Relaxed structures: In0.1875Ga0.8125Sb/In0.1875Al0.8125As0.25Sb0.75 on GaSb(001)

Each layer is strained to the substrate's lattice, and an alloy is one quasirandom cell.

A superlattice of the two layers (Al19As6Ga20In9Sb42), relaxed in r2SCAN:
96
Lattice="8.6394 0 0 0 8.6394 0 0 0 37.098" pbc="T T T"
Ga 0.055 4.217 0.72
Ga 4.307 0.012 0.811
In 0.018 0.094 0.761
Ga 4.275 4.304 0.802
Sb 6.484 4.303 2.259
Sb 2.251 0.023 2.425
Sb 6.393 0.008 2.384
Sb 2.162 4.281 2.356
Ga 6.452 6.447 3.845
Ga 2.215 2.169 3.939
Ga 6.424 2.186 3.871
Ga 2.19 6.458 3.877
Sb 8.623 2.161 5.324
Sb 8.633 6.475 5.317
Sb 4.336 2.173 5.518
Sb 4.328 6.462 5.467
Ga 4.323 4.329 7.039
Ga 4.325 8.627 7.044
In 8.631 8.637 7.049
In 8.634 4.319 7.054
Sb 2.265 4.322 8.664
Sb 6.372 4.323 8.67
Sb 2.247 8.638 8.685
Sb 6.389 8.636 8.692
Ga 2.213 2.176 10.205
Ga 6.423 2.174 10.202
Ga 2.212 6.464 10.205
Ga 6.424 6.465 10.201
Sb 8.632 6.391 11.649
Sb 8.633 2.248 11.66
Sb 4.322 2.157 11.808
Sb 4.324 6.485 11.799
Ga 4.332 4.326 13.317
Ga 8.622 4.328 13.296
Ga 4.322 8.637 13.338
In 8.63 8.632 13.287
Sb 2.167 4.335 14.815
Sb 6.464 4.327 14.882
Sb 2.233 8.626 14.92
Sb 6.399 8.637 14.945
Ga 2.185 2.191 16.352
Ga 6.444 2.168 16.441
Ga 2.199 6.451 16.413
Ga 6.433 6.478 16.463
Sb 0.036 2.22 17.868
Sb 0.019 6.424 17.898
Sb 4.267 2.153 17.971
Sb 4.29 6.499 18.053
Al 0.033 4.312 19.474
Al 4.291 4.288 19.522
In 0.113 0.013 19.567
Al 4.182 0.047 19.626
Sb 6.496 4.213 20.982
Sb 6.411 0.11 21.081
Sb 2.151 4.319 21.086
As 2.225 0.032 21.187
Al 2.091 2.1 22.611
In 6.449 6.452 22.622
Al 2.187 6.576 22.551
Al 6.579 2.191 22.69
As 0.031 2.233 24.045
Sb 4.315 2.164 24.125
Sb 0.103 6.411 24.168
Sb 4.214 6.494 24.268
Al 0.033 4.173 25.62
In 0.008 0.129 25.666
Al 4.31 0.06 25.744
Al 4.297 4.276 25.721
Sb 2.149 4.24 27.248
Sb 6.495 4.258 27.226
Sb 2.224 0.066 27.35
Sb 6.415 0.059 27.335
Al 2.179 6.447 28.724
Al 6.459 6.461 28.746
Al 2.175 2.186 28.924
Al 6.453 2.178 28.934
As 0.019 2.225 30.196
Sb 0.013 6.406 30.227
As 4.286 2.147 30.294
Sb 4.304 6.486 30.337
Al 0.028 4.187 31.683
Al 4.298 4.172 31.714
In 0.095 0.099 31.781
Al 4.207 0.145 31.811
Sb 6.493 4.158 33.192
Sb 6.405 0.144 33.31
Sb 2.158 4.274 33.276
As 2.237 0.072 33.363
Al 2.193 6.575 34.681
Al 2.094 2.098 34.843
In 6.453 6.435 34.772
Al 6.585 2.193 34.957
As 0.047 2.229 36.287
Sb 0.115 6.408 36.31
Sb 4.308 2.158 36.37
Sb 4.212 6.482 36.405
